Relaxed point defects in S4GeAg2Sr (I-42m)

Each is one defect in a periodic cell, named by the atoms that it adds and removes. Nearby atoms may have rearranged, and its site needn't be the most stable one. Unless it was free, the lattice is the bulk crystal's, which may come from another functional.

One S vacancy (Ag12Ge6S23Sr6, charge -2), loosely relaxed in r2SCAN:
47
Lattice="-6.8514 0 7.6817 -6.8514 0 -7.6817 -3.4257 -10.277 -3.8408" pbc="T T T"
Ge -10.09 -10.133 -11.211
S -8.158 -5.589 -9.114
S -8.23 -8.146 -6.524
S -8.205 -1.442 -6.523
Ag -6.868 -3.486 -6.363
Ag -13.767 -10.266 -6.133
Ag -6.849 -10.21 -5.975
Ag -10.354 -6.823 -5.454
S -4.789 -2.056 -5.156
S -8.964 -4.754 -5.064
S -11.513 -9.019 -5.048
S -4.766 -9.048 -5.019
Sr -13.553 -6.675 -3.987
Ge -10.276 -3.399 -3.889
Ge -3.493 -3.379 -3.885
Sr -6.929 -0.078 -3.902
Ge -10.227 -10.256 -3.737
Sr -6.737 -6.936 -3.729
S -11.595 -4.675 -2.613
S -4.77 -4.666 -2.623
S -9 -2.044 -2.638
S -8.96 -8.938 -2.441
Ag -10.132 -6.72 -2.38
Ag -3.208 -6.927 -2.225
Ag -6.738 -10.239 -1.617
Ag -13.778 -3.368 -1.624
Ag -6.872 -3.346 -1.572
S -5.046 -8.292 -1.481
S -12.529 -8.19 -1.413
S -8.246 -5.375 -1.216
S -12.404 -1.369 -1.175
S -5.506 -1.262 -1.179
Ge -6.98 -7.133 -0.088
Ge -13.768 -6.898 -0.103
Sr -10.319 -3.387 -0.087
Sr -3.464 -3.453 0.011
Sr -10.181 -10.236 0.257
S -5.57 -5.61 1.113
S -12.463 -5.606 1.159
Ag -6.864 -3.517 1.434
S -8.064 -1.298 1.374
S -8.255 -8.224 1.827
Ag -10.267 -0.049 2.351
Ag -10.37 -6.862 2.498
S -9.106 -4.682 2.493
S -4.739 -2.121 2.559
S -9.038 -2.111 5.067

One Ag vacancy (Ag11Ge6S24Sr6, charge -1), loosely relaxed in r2SCAN:
47
Lattice="-6.8514 0 7.6817 -6.8514 0 -7.6817 -3.4257 -10.277 -3.8408" pbc="T T T"
S -8.174 -5.588 -8.974
Sr -10.275 -10.196 -7.712
Ge -6.864 -6.816 -7.685
S -8.108 -8.115 -6.369
S -8.128 -1.261 -6.41
Ag -6.865 -3.395 -6.134
Ag -10.305 -6.841 -5.362
S -11.594 -8.98 -5.101
S -4.695 -8.994 -5.106
S -8.947 -4.738 -5.088
S -4.704 -2.155 -5.109
Ge -10.254 -3.421 -3.861
Ge -10.284 -10.259 -3.839
Ge -17.082 -10.242 -3.811
Sr -13.798 -6.871 -3.811
Sr -6.728 -6.833 -3.804
Ge -3.462 -3.474 -3.814
S -8.997 -8.96 -2.576
S -15.85 -8.917 -2.556
S -11.554 -4.684 -2.574
S -8.944 -2.142 -2.594
S -4.684 -4.77 -2.519
Ag -10.311 -6.836 -2.308
Ag -10.297 -0.04 -2.294
Ag -3.438 0 -2.334
Ag -13.799 -10.223 -1.622
Ag -6.776 -3.476 -1.646
Ag -6.858 -10.235 -1.501
Ag -13.741 -3.449 -1.494
S -5.513 -8.128 -1.269
S -12.409 -1.317 -1.254
S -5.564 -1.261 -1.263
S -12.394 -8.132 -1.227
S -8.152 -5.585 -1.243
Ge -6.835 -6.886 -0.006
Sr -3.41 -3.497 -0.02
Sr -10.254 -3.43 0.015
S -12.396 -5.518 1.244
S -8.138 -8.166 1.274
S -5.585 -5.552 1.275
S -8.15 -1.276 1.28
Ag -6.899 -3.429 1.497
Ag -10.289 -6.856 2.129
S -4.689 -2.129 2.543
S -8.977 -4.75 2.617
Sr -6.872 -0.004 3.85
S -9.006 -2.138 5.098

One Sr vacancy (Ag12Ge6S24Sr5, charge -2), loosely relaxed in r2SCAN:
47
Lattice="-6.8514 0 7.6817 -6.8514 0 -7.6817 -3.4257 -10.277 -3.8408" pbc="T T T"
S -8.127 -5.581 -8.935
Ge -6.829 -6.841 -7.631
S -8.17 -1.33 -6.582
S -8.082 -8.075 -6.304
Ag -13.515 -10.194 -6.193
Ag -6.861 -3.372 -6.112
Ag -10.26 -6.913 -5.462
S -4.73 -9.024 -5.211
S -8.996 -4.717 -5.089
S -11.597 -8.962 -4.935
Sr -13.68 -6.913 -3.853
Sr -6.84 -6.774 -3.851
Ge -10.295 -3.449 -3.798
S -15.807 -8.9 -2.779
S -11.598 -4.788 -2.58
S -4.685 -4.688 -2.588
S -8.944 -8.991 -2.52
S -9.039 -2.17 -2.514
Ag -10.293 -6.906 -2.35
Ag -3.705 -0.093 -2.354
Ag -3.464 -6.875 -2.289
Ag -6.866 -3.351 -1.608
Ag -14.01 -10.167 -1.461
Ag -13.755 -3.388 -1.515
S -5.605 -8.089 -1.385
S -8.154 -5.503 -1.266
S -12.363 -1.29 -1.315
S -12.432 -8.183 -1.204
S -5.501 -1.358 -1.045
Ge -6.846 -6.843 -0.062
Sr -10.253 -3.447 -0.009
Sr -3.415 -3.396 0.004
Ge -6.852 -0.01 0.086
S -8.109 -8.149 1.216
S -5.531 -5.563 1.209
S -12.371 -5.479 1.237
S -8.161 -1.284 1.356
Ag -6.847 -3.417 1.487
Ag -10.299 -6.877 2.316
Ag -3.21 -0.107 2.334
S -11.489 -2.201 2.465
S -8.903 -4.793 2.611
S -4.721 -2.145 2.622
Ge -10.272 -10.274 3.764
Ge -10.233 -3.437 3.785
Sr -6.832 -0.011 3.832
S -8.993 -2.097 5.052

One Ge vacancy (Ag12Ge5S24Sr6, charge -4), loosely relaxed in r2SCAN:
47
Lattice="-6.8514 0 7.6817 -6.8514 0 -7.6817 -3.4257 -10.277 -3.8408" pbc="T T T"
Sr -10.289 -10.249 -8.263
S -8.268 -8.036 -6.56
S -8.356 -1.362 -6.5
Ag -6.844 -3.22 -6.248
Ag -6.799 -10.094 -6.105
Ag -10.397 -6.922 -5.361
S -11.569 -9.095 -5.16
S -9.06 -4.822 -5.131
S -4.631 -2.097 -5.141
S -4.894 -8.837 -5
Sr -6.82 -6.945 -3.967
Ge -10.292 -3.506 -3.84
Sr -13.721 -6.978 -3.747
S -15.646 -8.841 -2.686
S -8.871 -2.228 -2.689
S -8.93 -9.049 -2.612
S -4.668 -4.74 -2.555
S -11.482 -4.834 -2.518
Ag -3.451 -6.954 -2.373
Ag -10.172 -6.936 -2.335
Ag -10.361 -0.177 -2.288
Ag -6.791 -3.44 -1.581
Ag -13.777 -10.083 -1.542
Ag -13.663 -3.271 -1.506
S -5.625 -8.152 -1.326
S -8.127 -5.571 -1.26
S -14.898 -5.437 -1.344
S -5.494 -1.301 -1.265
S -12.26 -8.057 -1.098
S -12.232 -1.366 -1.1
Sr -10.339 -3.291 -0.079
Ge -6.846 -6.869 -0.004
Ge -13.694 -6.737 0.003
Ge -6.833 -0.051 -0.015
Sr -3.353 -3.3 0.097
Sr -10.291 -10.259 0.597
S -5.568 -5.554 1.242
S -8.066 -8.168 1.314
S -12.477 -5.381 1.291
S -8.155 -1.27 1.282
Ag -6.943 -3.449 1.523
Ag -3.432 -0.167 2.248
Ag -10.267 -6.929 2.356
S -8.992 -4.752 2.582
S -4.904 -2.243 2.743
Ge -10.267 -3.424 3.839
S -9.05 -2.096 5.138

One interstitial S atom (Ag12Ge6S25Sr6, charge -2), loosely relaxed in r2SCAN:
49
Lattice="-6.8514 0 7.6817 -6.8514 0 -7.6817 -3.4257 -10.277 -3.8408" pbc="T T T"
S -8.016 -5.41 -8.896
Sr -9.98 -9.964 -7.712
S -8.465 -2.033 -6.846
S -8.021 -8.064 -6.351
Ag -6.692 -10.178 -6.025
Ag -6.77 -3.556 -6.038
S -8.682 -0.319 -5.709
S -11.581 -9.016 -5.179
Ag -10.382 -6.905 -5.239
S -4.789 -1.966 -5.225
S -4.578 -9.056 -4.952
S -8.973 -4.952 -4.957
Ge -10.259 -10.221 -3.866
Sr -6.651 -6.948 -3.804
Sr -13.584 -6.756 -3.764
Ge -10.249 -3.537 -3.814
S -8.999 -8.82 -2.673
S -15.531 -8.549 -2.663
S -4.792 -4.607 -2.73
S -8.894 -2.231 -2.638
Ag -10.154 -0.03 -2.568
S -11.578 -4.732 -2.483
Ag -3.307 -6.591 -2.333
Ag -10.199 -6.73 -2.106
Ag -13.724 -10.13 -1.662
Ag -6.851 -3.318 -1.548
S -12.172 -1.25 -1.47
Ag -13.752 -3.166 -1.4
S -8.037 -5.523 -1.273
S -5.281 -7.87 -1.185
S -5.484 -1.235 -1.216
S -12.263 -8.115 -1.139
Sr -10.358 -3.299 -0.114
Ge -13.606 -6.781 0.026
Ge -6.768 -6.805 0.011
Sr -3.688 -3.726 -0.012
Sr -10.347 -10.266 0.204
Ge -13.419 -0.109 0.28
S -8.047 -8.158 1.194
S -12.264 -5.573 1.304
S -8.112 -1.175 1.295
S -5.66 -5.484 1.404
Ag -7.097 -3.412 1.482
Ag -4.202 -0.154 2.323
Ag -10.108 -6.978 2.36
S -9.106 -4.662 2.472
S -4.877 -2.465 2.598
Ge -10.352 -3.296 3.709
S -9.031 -2.103 5.008

One interstitial S atom (Ag12Ge6S25Sr6, charge -1, atomic moments summing to 0.7 μB), loosely relaxed in r2SCAN:
49
Lattice="-6.8514 0 7.6817 -6.8514 0 -7.6817 -3.4257 -10.277 -3.8408" pbc="T T T"
S -8.057 -5.473 -8.925
Sr -10.034 -10.031 -7.563
S -8.33 -2.055 -7.002
S -8.038 -8.074 -6.338
Ag -6.76 -10.228 -6.104
Ag -6.708 -3.553 -6.066
S -8.504 -0.356 -5.826
Ag -10.348 -6.882 -5.211
S -4.803 -1.992 -5.16
S -11.582 -8.993 -5.115
S -4.64 -8.972 -5.087
S -8.955 -4.888 -4.959
Ge -10.259 -10.224 -3.828
Sr -6.717 -6.879 -3.793
Sr -13.633 -6.82 -3.771
Ge -10.238 -3.495 -3.805
Ge -16.995 -10.223 -3.742
S -4.781 -4.632 -2.694
S -9.007 -8.828 -2.614
S -15.636 -8.714 -2.646
S -8.913 -2.16 -2.618
S -11.576 -4.692 -2.486
Ag -10.201 -0.026 -2.477
Ag -3.313 -6.656 -2.312
Ag -10.237 -6.725 -2.108
Ag -13.722 -10.182 -1.606
Ag -6.86 -3.318 -1.531
Ag -13.718 -3.245 -1.507
S -12.233 -1.207 -1.356
S -12.321 -8.128 -1.185
S -5.316 -7.893 -1.192
S -8.06 -5.506 -1.245
S -5.481 -1.249 -1.168
Sr -10.328 -3.303 -0.067
Ge -13.634 -6.801 0.02
Ge -6.769 -6.792 0.019
Sr -3.668 -3.74 0.007
S -8.049 -8.168 1.187
S -12.274 -5.592 1.277
S -8.116 -1.204 1.305
S -5.643 -5.506 1.436
Ag -7.02 -3.405 1.533
Ag -10.098 -6.917 2.301
Ag -4.027 -0.056 2.332
S -9.081 -4.654 2.492
S -4.797 -2.361 2.589
Ge -10.347 -3.325 3.745
Sr -6.898 -0.001 3.95
S -9.007 -2.104 4.995

One interstitial Ag atom (Ag13Ge6S24Sr6, charge +1), loosely relaxed in r2SCAN:
49
Lattice="-6.8514 0 7.6817 -6.8514 0 -7.6817 -3.4257 -10.277 -3.8408" pbc="T T T"
Ge -10.253 -10.25 -11.476
S -8.122 -5.566 -8.916
Sr -10.225 -10.226 -7.606
Ag -6.764 -10.204 -6.533
S -8.106 -8.119 -6.368
S -8.16 -1.24 -6.361
Ag -6.866 -3.411 -6.093
Ag -10.268 -6.813 -5.237
S -4.751 -2.138 -5.062
S -11.535 -8.957 -5.026
S -4.731 -8.978 -5.049
S -8.91 -4.724 -4.974
Ge -10.266 -10.254 -3.759
Sr -13.677 -6.82 -3.751
Sr -6.822 -6.773 -3.754
Ge -3.448 -3.415 -3.79
Ge -10.217 -3.417 -3.724
S -15.82 -8.952 -2.537
S -8.905 -8.99 -2.515
S -11.522 -4.702 -2.477
S -4.731 -4.721 -2.52
S -8.911 -2.1 -2.484
Ag -3.423 -6.836 -2.288
Ag -10.265 -6.87 -2.16
Ag -10.259 -0.009 -1.952
Ag -13.721 -3.422 -1.484
Ag -6.846 -3.422 -1.434
S -12.366 -8.168 -1.206
S -8.134 -5.575 -1.159
S -12.409 -1.31 -1.185
S -5.505 -1.271 -1.16
S -5.513 -8.143 -1.141
Ag -6.872 -10.224 -0.947
Ge -13.66 -6.844 0.033
Ge -6.828 -6.846 0.101
Sr -3.4 -3.693 0.071
Sr -10.26 -3.458 0.072
Ag -3.438 -0.364 0.115
S -12.383 -5.548 1.3
S -8.103 -8.144 1.383
S -5.546 -5.542 1.378
S -8.098 -1.284 1.35
Ag -6.837 -3.417 1.645
Ag -10.282 -0.019 2.091
Ag -10.261 -6.842 2.317
S -4.635 -2.147 2.641
S -8.977 -4.7 2.654
Sr -6.816 -0.007 3.913
S -9.005 -2.108 5.148

One interstitial Sr atom (Ag12Ge6S24Sr7, charge +2), loosely relaxed in r2SCAN:
49
Lattice="-6.8514 0 7.6817 -6.8514 0 -7.6817 -3.4257 -10.277 -3.8408" pbc="T T T"
S -8.168 -5.486 -8.882
Sr -10.283 -9.835 -7.668
Ge -6.881 -6.784 -7.621
Ag -7.37 -3.556 -7.303
S -8.147 -8.118 -6.365
Ag -6.898 -10.272 -6.163
S -5.737 -5.421 -6.24
S -7.976 -1.332 -6.247
Ag -13.782 -10.144 -6.117
Ag -10.324 -6.864 -5.335
S -9.201 -4.654 -5.232
S -11.682 -8.93 -5.075
S -4.597 -2.04 -5.11
S -4.73 -9.083 -5.039
Sr -6.895 -3.391 -4.037
Ge -10.355 -10.263 -3.888
Sr -13.749 -6.836 -3.854
Ge -10.436 -3.391 -3.867
Sr -6.836 -7.243 -3.811
S -9.026 -9.022 -2.615
S -15.793 -8.877 -2.573
S -11.652 -4.744 -2.604
S -4.711 -4.672 -2.587
S -9.126 -2.105 -2.588
Ag -13.641 -3.221 -2.352
Ag -10.241 -6.851 -2.264
Ag -3.44 -6.794 -2.328
Ag -6.822 -10.265 -1.493
Ag -13.637 -10.142 -1.533
S -8.084 -5.483 -1.488
S -5.725 -1.292 -1.431
S -5.564 -8.133 -1.243
S -12.355 -8.032 -1.153
S -12.337 -1.248 -1.217
Ag -7.288 -3.201 -0.807
Ge -6.903 -6.77 -0.078
Sr -10.299 -10.167 0.015
Sr -10.491 -3.441 0.03
Sr -3.738 -3.344 -0.041
Ge -13.625 -0.004 0.078
S -8.245 -8.018 1.164
S -5.618 -5.52 1.217
S -8.193 -1.306 1.211
Ag -6.922 -3.44 1.964
Ag -10.427 -6.883 2.264
S -9.025 -4.765 2.564
S -4.829 -2.028 2.588
Ge -10.215 -3.405 3.837
S -8.991 -2.106 5.157

One interstitial Ge atom (Ag12Ge7S24Sr6, charge +2), loosely relaxed in r2SCAN:
49
Lattice="-6.8514 0 7.6817 -6.8514 0 -7.6817 -3.4257 -10.277 -3.8408" pbc="T T T"
S -8.182 -5.574 -8.917
Sr -10.044 -10.213 -7.697
Ge -6.864 -6.867 -7.676
S -8.123 -8.153 -6.365
S -8.11 -1.265 -6.359
Ag -6.905 -3.462 -6.163
Ag -10.327 -6.974 -5.383
S -9.03 -4.799 -5.173
S -11.585 -9.142 -5.134
S -4.751 -2.133 -5.119
S -4.789 -8.98 -5.025
Ag -13.959 -9.871 -4.902
Sr -6.827 -6.657 -3.864
Ge -3.437 -3.402 -3.854
Sr -13.73 -6.641 -3.832
Ge -10.283 -3.587 -3.84
Ge -10.231 -0.431 -3.774
Ag -6.635 -9.926 -2.686
S -15.725 -8.973 -2.71
S -8.965 -2.18 -2.68
S -8.981 -9.104 -2.552
S -4.702 -4.722 -2.595
S -11.545 -4.782 -2.499
Ag -10.271 -6.958 -2.256
Ag -3.387 -6.87 -2.292
Ag -3.451 -0.024 -2.222
Ag -13.71 -3.464 -1.581
Ag -6.798 -3.518 -1.598
S -12.443 -8.157 -1.289
S -8.177 -5.562 -1.278
S -5.54 -1.383 -1.263
S -12.418 -1.3 -1.297
S -5.465 -8.074 -1.243
Sr -10.471 -10.228 0.015
Ge -6.85 -6.829 -0.006
Sr -3.428 -3.486 -0.04
Ge -6.845 -0.126 0.003
Sr -10.272 -3.486 0.052
S -8.231 -8.087 1.203
S -12.4 -5.542 1.217
S -5.536 -5.554 1.27
S -8.125 -1.389 1.293
Ag -6.887 -3.515 1.522
Ag -10.329 -6.858 2.239
Ag -10.231 -0.056 2.194
S -9.001 -4.726 2.597
S -4.701 -2.108 2.72
Ge -10.275 -10.271 3.828
S -8.983 -2.128 5.107

One interstitial Ge atom (Ag12Ge7S24Sr6, charge +1, atomic moments summing to 0.5 μB), relaxed in r2SCAN:
49
Lattice="-6.8514 0 7.6817 -6.8514 0 -7.6817 -3.4257 -10.277 -3.8408" pbc="T T T"
S -8.174 -5.573 -8.915
Sr -10.237 -10.254 -7.724
Ge -6.864 -6.889 -7.682
S -8.147 -8.166 -6.394
S -8.136 -1.32 -6.436
Ag -6.897 -3.48 -6.17
Ag -10.347 -6.974 -5.393
S -11.592 -9.129 -5.117
S -4.753 -9.002 -5.072
S -8.983 -4.853 -5.134
S -4.768 -2.11 -5.12
Ag -13.957 -9.849 -4.937
Sr -6.818 -6.683 -3.85
Sr -13.749 -6.649 -3.843
Ge -10.28 -3.629 -3.846
Ge -10.216 -0.479 -3.772
S -15.793 -8.98 -2.653
Ag -6.613 -9.929 -2.632
S -8.949 -9.083 -2.567
S -4.686 -4.686 -2.596
S -9.046 -2.276 -2.563
S -11.594 -4.82 -2.543
Ag -10.266 -6.958 -2.256
Ag -3.371 -6.834 -2.301
Ag -3.455 -0.011 -2.249
Ag -13.713 -3.453 -1.578
Ag -6.787 -3.502 -1.6
S -12.423 -8.171 -1.274
S -5.487 -7.973 -1.306
S -8.194 -5.536 -1.271
S -5.555 -1.356 -1.28
S -12.379 -1.327 -1.224
Sr -10.26 -10.264 0.045
Ge -6.861 -6.802 -0.007
Sr -10.297 -3.487 0.045
Sr -3.41 -3.475 -0.029
Ge -6.838 -0.108 0.012
S -12.402 -5.562 1.22
S -8.226 -7.98 1.285
S -5.527 -5.534 1.254
S -8.106 -1.359 1.319
Ag -6.883 -3.494 1.531
Ag -10.247 -0.037 2.185
Ag -10.355 -6.834 2.284
S -9.009 -4.693 2.592
S -4.628 -2.208 2.599
Ge -10.286 -3.364 3.821
S -8.963 -2.103 5.092
Ge -6.853 -0.021 7.667

S in place of one Sr atom (Ag12Ge6S25Sr5, charge -2), loosely relaxed in r2SCAN:
48
Lattice="-6.8514 0 7.6817 -6.8514 0 -7.6817 -3.4257 -10.277 -3.8408" pbc="T T T"
S -8.11 -5.527 -8.929
S -8.041 -1.39 -6.744
S -8.092 -8.058 -6.347
Ag -6.759 -3.451 -6.26
Ag -13.375 -10.16 -6.143
Ag -10.238 -6.791 -5.426
S -4.748 -8.966 -5.237
S -8.94 -4.638 -5.053
S -11.503 -8.894 -4.955
S -8.043 -1.015 -4.76
Sr -13.642 -6.892 -3.867
Sr -6.867 -6.716 -3.868
Ge -10.252 -10.274 -3.763
Ge -10.289 -3.419 -3.743
S -15.776 -8.879 -2.793
S -11.617 -4.82 -2.605
S -4.689 -4.656 -2.59
S -8.919 -8.974 -2.515
Ag -3.744 -0.076 -2.421
Ag -10.246 -6.878 -2.34
Ag -3.358 -6.81 -2.27
S -9.189 -2.269 -2.214
Ag -13.697 -3.336 -1.574
Ag -6.863 -3.32 -1.583
Ag -13.986 -10.169 -1.461
S -5.558 -7.928 -1.502
S -12.32 -1.214 -1.429
Ag -6.92 -10.158 -1.267
S -12.424 -8.177 -1.241
S -8.175 -5.459 -1.242
S -5.479 -1.359 -1.028
Ge -6.803 -6.787 -0.117
Sr -10.306 -10.262 -0.03
Ge -13.677 -6.845 0.013
Sr -3.482 -3.458 0.036
Sr -10.304 -3.579 0.092
S -8.03 -8.147 1.154
S -5.535 -5.551 1.237
S -12.34 -5.566 1.26
S -8.174 -1.23 1.34
Ag -6.88 -3.384 1.579
Ag -10.174 -6.896 2.315
S -11.478 -2.19 2.466
S -4.741 -2.201 2.613
S -8.89 -4.777 2.655
Ge -10.172 -10.171 3.631
Ge -10.237 -3.408 3.812
S -8.991 -2.061 5.072

S in place of one Sr atom (Ag12Ge6S25Sr5, charge -4), loosely relaxed in r2SCAN:
48
Lattice="-6.8514 0 7.6817 -6.8514 0 -7.6817 -3.4257 -10.277 -3.8408" pbc="T T T"
Ag -10.041 -7.555 -9.06
S -8.232 -5.66 -8.876
S -9.814 -9.679 -7.571
Ge -6.795 -6.808 -7.562
S -8.261 -1.285 -6.87
Ag -10.419 -7.537 -6.225
Ag -13.665 -10.233 -6.082
Ag -6.992 -3.296 -6.078
S -7.823 -7.761 -5.878
S -9.015 -4.682 -5.165
S -11.857 -9.021 -4.684
Ag -8.447 -0.432 -4.532
Ge -10.326 -3.462 -3.877
Sr -13.692 -6.827 -3.849
Sr -6.703 -6.219 -3.771
S -15.709 -8.893 -3.282
S -11.587 -4.812 -2.607
S -9.037 -2.169 -2.601
S -4.597 -4.609 -2.521
S -9.081 -8.995 -2.423
Ag -4.142 -0.046 -2.4
Ag -10.357 -6.92 -2.306
S -5.754 -8.047 -1.693
Ag -6.787 -3.342 -1.572
Ag -14.028 -3.414 -1.545
S -12.429 -1.439 -1.49
Ag -14.518 -10.032 -1.318
S -12.616 -8.247 -1.2
S -8.165 -5.387 -1.226
S -5.588 -1.378 -0.799
Ge -6.801 -6.85 -0.199
Sr -10.216 -3.387 -0.074
Sr -3.479 -3.391 0.027
Ge -7.005 -0.019 0.238
S -8.071 -8.102 1.106
S -12.271 -5.336 1.085
S -5.428 -5.704 1.156
S -8.283 -1.384 1.433
Ag -6.783 -3.485 1.697
Ag -10.288 -6.863 1.971
S -11.584 -9.019 2.235
S -11.522 -2.291 2.334
S -4.717 -2.154 2.555
S -8.882 -4.799 2.657
Ge -10.286 -10.266 3.491
Ge -10.254 -3.397 3.76
Sr -6.905 -0.085 3.754
S -9.138 -1.96 5.021

S in place of one Sr atom (Ag12Ge6S25Sr5, charge -3, atomic moments summing to 0.7 μB), loosely relaxed in r2SCAN:
48
Lattice="-6.8514 0 7.6817 -6.8514 0 -7.6817 -3.4257 -10.277 -3.8408" pbc="T T T"
Ag -10.123 -7.444 -9.162
S -8.226 -5.653 -8.882
S -9.697 -9.62 -7.74
Ge -6.797 -6.798 -7.568
S -8.268 -1.274 -6.78
Ag -10.424 -7.583 -6.317
Ag -13.734 -10.257 -6.085
Ag -7.012 -3.331 -6.093
S -7.851 -7.776 -5.903
S -9.038 -4.704 -5.16
S -11.817 -9.025 -4.809
Ag -8.358 -0.491 -4.402
Ge -10.353 -3.465 -3.899
Sr -13.665 -6.823 -3.849
Sr -6.721 -6.29 -3.746
Ge -10.42 -10.27 -3.64
S -15.737 -8.895 -3.185
S -11.593 -4.794 -2.591
S -9.06 -2.179 -2.604
S -9.072 -8.973 -2.458
S -4.597 -4.637 -2.513
Ag -4.124 -0.039 -2.457
Ag -10.323 -6.886 -2.303
S -5.768 -8.091 -1.618
Ag -14.01 -3.415 -1.572
Ag -6.799 -3.347 -1.588
Ag -14.353 -10.123 -1.443
S -12.445 -1.419 -1.442
S -12.586 -8.227 -1.193
S -8.159 -5.39 -1.199
S -5.608 -1.348 -0.889
Ge -6.815 -6.851 -0.152
Sr -10.229 -3.402 -0.054
Sr -3.488 -3.374 0.032
S -8.1 -8.102 1.143
S -12.289 -5.35 1.115
S -5.418 -5.711 1.174
S -8.29 -1.327 1.408
Ag -6.813 -3.463 1.739
Ag -10.301 -6.855 2.047
S -11.592 -9.01 2.286
S -11.533 -2.316 2.367
S -4.749 -2.141 2.548
S -8.872 -4.797 2.661
Ge -10.318 -10.275 3.544
Ge -10.246 -3.414 3.782
Sr -6.892 -0.043 3.763
S -9.135 -1.96 5.033

Ag in place of one S atom (Ag13Ge6S23Sr6, charge +1), loosely relaxed in r2SCAN:
48
Lattice="-6.8514 0 7.6817 -6.8514 0 -7.6817 -3.4257 -10.277 -3.8408" pbc="T T T"
Ge -10.141 -10.147 -11.318
S -8.305 -5.598 -9.105
Ge -7.011 -6.868 -7.809
S -8.206 -8.204 -6.501
S -8.115 -1.3 -6.406
Ag -6.92 -3.487 -6.314
Ag -6.759 -10.226 -6.015
Ag -10.261 -6.914 -5.372
S -4.652 -8.961 -5.057
S -8.993 -4.756 -5.083
S -4.796 -2.141 -5.11
S -11.585 -9.02 -5.043
Sr -13.576 -6.509 -4.069
Sr -6.833 -6.872 -3.899
Ge -3.477 -3.422 -3.85
Ge -10.249 -10.249 -3.764
Ge -10.27 -3.444 -3.83
Sr -6.961 -0.168 -3.723
S -4.82 -4.656 -2.618
S -9.037 -8.923 -2.46
S -11.59 -4.709 -2.532
S -9.002 -2.14 -2.539
Ag -15.326 -8.806 -2.338
Ag -10.273 -6.795 -2.334
Ag -10.327 -0.002 -2.183
Ag -3.566 -6.808 -1.994
S -12.842 -8.199 -1.617
Ag -13.722 -3.384 -1.637
Ag -6.884 -3.332 -1.577
S -5.499 -8.244 -1.296
S -8.086 -5.574 -1.333
S -12.391 -1.27 -1.162
S -5.483 -1.226 -1.178
Ge -6.796 -6.869 -0.091
Sr -10.325 -3.393 -0.016
Sr -3.429 -3.347 -0.023
S -12.489 -5.611 1.074
S -5.432 -5.542 1.079
S -8.049 -8.087 1.281
S -8.028 -1.38 1.319
Ag -6.84 -3.541 1.416
Ag -3.449 -0.078 2.258
Ag -10.273 -6.862 2.424
S -9.069 -4.717 2.512
Ag -10.033 -0.302 2.455
S -4.741 -2.183 2.609
Sr -6.718 -0.057 3.955
S -8.976 -2.119 5.061

Ag in place of one S atom (Ag13Ge6S23Sr6, charge -1), loosely relaxed in r2SCAN:
48
Lattice="-6.8514 0 7.6817 -6.8514 0 -7.6817 -3.4257 -10.277 -3.8408" pbc="T T T"
S -8.186 -5.307 -8.814
Ge -6.938 -6.804 -7.728
Ge -6.841 -0.03 -7.374
S -8.219 -8.139 -6.5
S -8.256 -1.574 -6.399
Ag -6.857 -3.66 -6.176
Ag -6.882 -10.224 -6.064
Ag -10.326 -6.888 -5.367
S -4.779 -2.032 -5.167
S -4.752 -9.164 -5.059
S -11.545 -9.025 -5.065
S -8.997 -4.801 -5.029
Sr -6.582 -6.964 -3.892
Sr -13.704 -6.327 -3.92
Ge -10.228 -10.221 -3.75
Ge -10.262 -3.45 -3.821
Sr -6.918 -0.146 -3.812
S -4.862 -4.535 -2.665
Ag -15.534 -8.59 -2.577
S -8.981 -2.13 -2.55
S -8.952 -8.945 -2.458
S -11.522 -4.713 -2.482
Ag -10.246 -6.838 -2.327
Ag -3.42 -6.513 -2.196
Ag -10.29 -0.004 -2.195
S -12.747 -8.065 -1.57
Ag -6.938 -3.358 -1.508
Ag -13.709 -3.27 -1.479
S -8.014 -5.628 -1.367
S -5.377 -8.18 -1.241
S -12.358 -1.264 -1.159
S -5.522 -1.255 -1.17
Ge -6.753 -6.879 -0.051
Sr -10.363 -3.355 -0.005
Sr -3.474 -3.355 0.005
S -5.474 -5.482 1.147
S -12.3 -5.712 1.187
S -8.021 -8.092 1.317
S -8.07 -1.257 1.362
Ag -6.907 -3.461 1.51
Ag -10.196 -0.06 2.306
Ag -3.319 -0.051 2.336
S -9.092 -4.633 2.408
S -4.766 -2.158 2.67
Ag -9.852 -7.247 2.917
Ge -10.316 -3.36 3.757
Sr -6.761 -0.033 4.015
S -9.012 -2.089 5.029

Ag in place of one S atom (Ag13Ge6S23Sr6, charge -3), loosely relaxed in r2SCAN:
48
Lattice="-6.8514 0 7.6817 -6.8514 0 -7.6817 -3.4257 -10.277 -3.8408" pbc="T T T"
S -8.073 -5.416 -8.771
Ge -6.757 -6.691 -7.525
S -8.57 -1.611 -6.55
S -8.062 -8.042 -6.354
Ag -7.05 -3.462 -6.208
Ag -10.214 -7.018 -5.368
S -4.996 -9.049 -5.307
S -4.975 -0.98 -5.241
S -11.645 -9.032 -5.027
S -9.1 -4.815 -4.95
Sr -6.549 -6.841 -3.867
Ge -10.392 -3.465 -3.77
Sr -7.277 -0.176 -3.843
Ge -3.814 -10.139 -3.658
Sr -13.437 -6.71 -3.699
S -4.711 -4.673 -2.758
Ag -3.631 -0.178 -2.681
S -9.05 -9.066 -2.516
Ag -15.578 -8.937 -2.53
S -9.074 -2.187 -2.482
Ag -10.479 -0.179 -2.379
Ag -10.066 -6.749 -2.287
Ag -3.175 -6.611 -2.276
S -11.564 -4.666 -2.343
Ag -13.207 -9.968 -1.654
Ag -13.801 -3.26 -1.635
Ag -6.83 -3.448 -1.542
S -5.383 -8.268 -1.391
S -7.952 -5.643 -1.379
S -5.611 -1.289 -1.315
S -12.604 -1.146 -1.182
S -12.15 -7.874 -1.063
Sr -3.522 -3.488 -0.237
Ge -6.685 -6.959 -0.134
Ge -6.882 -0.053 0.021
Sr -10.7 -2.892 0.276
S -8.014 -8.276 1.067
S -5.353 -5.686 1.097
S -8.122 -1.413 1.266
S -12.332 -5.33 1.412
Ag -6.896 -3.644 1.576
Ag -3.538 -0.057 2.202
S -8.599 -5.101 2.681
S -4.914 -2.239 2.684
Ag -9.658 -7.536 2.91
Ge -10.21 -3.567 3.34
Sr -6.96 -0.087 3.977
S -9.02 -2.249 4.864
